Relaxed structures: In0.1875Ga0.8125As0.5625P0.4375/In0.3125Ga0.6875As0.125P0.875 on GaAs(001)

Each layer is strained to the substrate's lattice, and an alloy is one quasirandom cell.

A superlattice of the two layers (As16Ga35In13P32), relaxed in r2SCAN:
96
Lattice="7.9917 0 0 0 7.9917 0 0 0 33.5403" pbc="T T T"
Ga 7.973 4.006 0.727
Ga 3.968 0.006 0.822
Ga 4.004 3.968 0.773
In 0.032 7.969 0.758
As 2.001 4.012 2.154
As 5.984 3.982 2.175
P 2.083 7.969 2.246
As 5.917 0.001 2.26
Ga 2.061 1.972 3.549
Ga 5.936 2.011 3.618
Ga 2.036 6.009 3.592
Ga 5.969 5.967 3.596
P 7.985 5.925 4.846
As 0.016 2.058 4.913
P 4.015 5.997 4.944
P 3.984 1.98 4.974
Ga 4.003 4.007 6.235
Ga 7.98 4.067 6.284
Ga 4.012 7.962 6.328
In 7.971 7.916 6.387
As 2.023 4.104 7.624
As 5.96 4.012 7.705
P 2.114 7.876 7.724
P 5.877 7.979 7.809
In 2.029 1.985 9.094
Ga 5.942 1.976 9.108
Ga 2.091 6.005 9.138
Ga 5.908 6.019 9.152
As 7.896 2.067 10.544
As 0.012 5.939 10.457
P 3.99 6.007 10.568
As 4.074 1.986 10.659
Ga 4.007 4.068 11.928
Ga 7.978 4.025 11.969
Ga 3.977 7.922 12.006
In 0.038 7.977 12.058
As 2.031 4.008 13.35
As 5.962 4.043 13.371
P 2.125 7.984 13.478
As 5.888 7.963 13.5
Ga 2.107 1.991 14.777
Ga 5.898 2.042 14.78
Ga 2.049 6.005 14.794
Ga 5.962 5.965 14.869
As 7.988 2.083 16.042
P 0.024 5.927 16.057
P 4.016 2.015 16.224
P 3.989 5.986 16.201
Ga 3.999 4.022 17.541
Ga 0.005 4.052 17.466
Ga 4.021 7.974 17.543
In 7.977 7.963 17.535
P 1.968 4.002 18.783
P 6.033 4.094 18.83
P 2.097 0.018 18.899
P 5.909 7.901 18.986
In 6.007 2.054 20.345
Ga 6.038 5.945 20.322
In 1.949 5.97 20.35
In 1.98 2.046 20.376
As 4.096 5.875 21.772
P 7.885 5.987 21.838
P 7.976 2.004 21.926
P 4.004 2.126 21.851
In 4.05 0.026 23.214
Ga 7.966 4.008 23.22
Ga 7.924 7.978 23.198
Ga 4.009 3.976 23.263
P 1.998 4.004 24.548
P 5.987 3.991 24.57
As 1.895 7.985 24.648
P 6.092 0.003 24.676
Ga 6.007 2.033 25.925
Ga 6.002 5.957 25.916
Ga 1.988 2.074 25.961
Ga 1.994 5.918 25.952
P 7.97 2.118 27.242
P 7.982 5.873 27.223
P 4.01 5.987 27.244
P 4.023 2 27.268
Ga 4.027 4.01 28.58
Ga 7.958 4.003 28.641
Ga 4.019 7.971 28.598
In 7.975 7.985 28.604
P 2.018 3.986 29.846
P 2.102 0.011 29.956
P 5.968 4.069 29.977
P 5.9 7.899 30.05
In 2.047 2.038 31.441
In 1.99 5.955 31.402
Ga 5.987 5.963 31.416
In 5.947 2.009 31.471
P 7.895 5.898 32.826
P 0.013 2.086 32.915
As 4.073 5.987 32.941
P 3.983 1.984 33.051
